Relaxed surfaces of RhAs3 (Im-3)

Miller indices refer to the conventional cell with roughly a = 8.5 Å. A slab's termination, or an adsorbate's site, needn't be the most stable one. Unless it was free, the lattice is the bulk crystal's, which may come from another functional.

A (100) slab (36 As and 12 Rh atoms), relaxed in HSE06+D4 with the first 24 atoms held:
48
Lattice="8.4995 0 0 0 8.4995 0 0 0 25.8509" pbc="T T F"
As 3.012 0 6.012
As 5.488 0 6.012
As 4.25 3.093 6.386
As 4.25 5.407 6.386
Rh 2.164 2.072 6.923
Rh 6.335 2.072 6.923
Rh 2.164 6.428 6.923
Rh 6.335 6.428 6.923
As 0 1.226 7.67
As 1.251 4.25 7.65
As 7.249 4.25 7.65
As 0 7.273 7.67
As 3.004 1.271 8.954
As 5.496 1.271 8.954
As 3.004 7.229 8.954
As 5.496 7.229 8.954
As 0 1.238 10.219
As 1.288 4.25 10.17
As 7.211 4.25 10.17
As 0 7.261 10.219
Rh 2.125 2.125 11.056
Rh 6.375 2.125 11.056
Rh 2.125 6.375 11.056
Rh 6.375 6.375 11.056
As 2.963 0.003 11.921
As 4.25 3.011 11.875
As 4.25 5.478 11.866
As 5.513 8.496 11.887
As 1.238 2.989 13.116
As 7.269 2.994 13.107
As 1.237 5.521 13.116
As 7.261 5.514 13.117
As 5.512 0.029 14.353
As 4.265 3.009 14.418
As 4.259 5.459 14.397
As 2.998 8.498 14.385
Rh 2.158 2.105 15.204
Rh 6.387 2.13 15.186
Rh 2.146 6.367 15.196
Rh 6.378 6.364 15.195
As 0.018 1.106 15.541
As 0.014 7.373 15.62
As 1.177 4.245 15.93
As 7.355 4.251 16.002
As 5.217 7.517 16.955
As 2.955 1.327 17.403
As 5.476 1.354 17.379
As 2.9 7.303 17.374

A (100) slab with C added as an adsorbate (36 As, 1 C and 12 Rh atoms), relaxed in HSE06+D4 with the first 24 atoms held:
49
Lattice="8.4995 0 0 0 8.4995 0 0 0 25.8509" pbc="T T F"
As 3.012 0 6.012
As 5.488 0 6.012
As 4.25 3.093 6.386
As 4.25 5.407 6.386
Rh 2.164 2.072 6.923
Rh 6.335 2.072 6.923
Rh 2.164 6.428 6.923
Rh 6.335 6.428 6.923
As 0 1.226 7.67
As 1.251 4.25 7.65
As 7.249 4.25 7.65
As 0 7.273 7.67
As 3.004 1.271 8.954
As 5.496 1.271 8.954
As 3.004 7.229 8.954
As 5.496 7.229 8.954
As 0 1.238 10.219
As 1.288 4.25 10.17
As 7.211 4.25 10.17
As 0 7.261 10.219
Rh 2.125 2.125 11.056
Rh 6.375 2.125 11.056
Rh 2.125 6.375 11.056
Rh 6.375 6.375 11.056
As 4.25 2.992 11.914
As 4.25 5.462 11.878
As 2.975 8.491 11.913
As 5.524 8.491 11.912
As 1.256 3.035 13.088
As 7.243 3.035 13.089
As 1.236 5.549 13.119
As 7.264 5.549 13.119
As 4.25 5.42 14.412
As 3.004 8.462 14.38
As 5.495 8.462 14.38
As 4.25 2.963 14.504
As 0 0.957 15.015
Rh 2.09 2.064 15.151
Rh 6.41 2.064 15.151
Rh 2.146 6.321 15.22
Rh 6.355 6.321 15.22
As 0.001 7.194 15.783
As 1.162 4.17 15.954
As 7.337 4.169 15.957
C 0.001 0.252 16.951
As 3.066 7.453 17.207
As 5.433 7.456 17.203
As 1.753 1.044 17.476
As 6.749 1.044 17.477

A (100) slab with O added as an adsorbate (36 As, 1 O and 12 Rh atoms), relaxed in HSE06+D4 with the first 24 atoms held:
49
Lattice="8.4995 0 0 0 8.4995 0 0 0 25.8509" pbc="T T F"
As 3.012 0 6.012
As 5.488 0 6.012
As 4.25 3.093 6.386
As 4.25 5.407 6.386
Rh 2.164 2.072 6.923
Rh 6.335 2.072 6.923
Rh 2.164 6.428 6.923
Rh 6.335 6.428 6.923
As 0 1.226 7.67
As 1.251 4.25 7.65
As 7.249 4.25 7.65
As 0 7.273 7.67
As 3.004 1.271 8.954
As 5.496 1.271 8.954
As 3.004 7.229 8.954
As 5.496 7.229 8.954
As 0 1.238 10.219
As 1.288 4.25 10.17
As 7.211 4.25 10.17
As 0 7.261 10.219
Rh 2.125 2.125 11.056
Rh 6.375 2.125 11.056
Rh 2.125 6.375 11.056
Rh 6.375 6.375 11.056
As 5.512 0 11.893
As 4.25 3.013 11.861
As 4.25 5.485 11.86
As 2.96 0 11.956
As 1.238 2.979 13.115
As 7.262 2.987 13.114
As 1.237 5.523 13.115
As 7.261 5.516 13.115
As 5.527 0.002 14.341
As 3.023 0.002 14.439
As 4.272 3.024 14.396
As 4.271 5.474 14.395
Rh 2.168 2.131 15.221
Rh 6.392 2.129 15.182
Rh 2.169 6.371 15.22
Rh 6.39 6.371 15.182
As 0.034 1.113 15.581
As 0.033 7.387 15.586
As 1.157 4.251 15.876
As 7.339 4.251 16.021
As 5.227 1.158 17.136
As 5.212 7.353 17.117
As 2.869 1.664 17.55
As 2.868 6.848 17.551
O 2.379 0.006 18.014
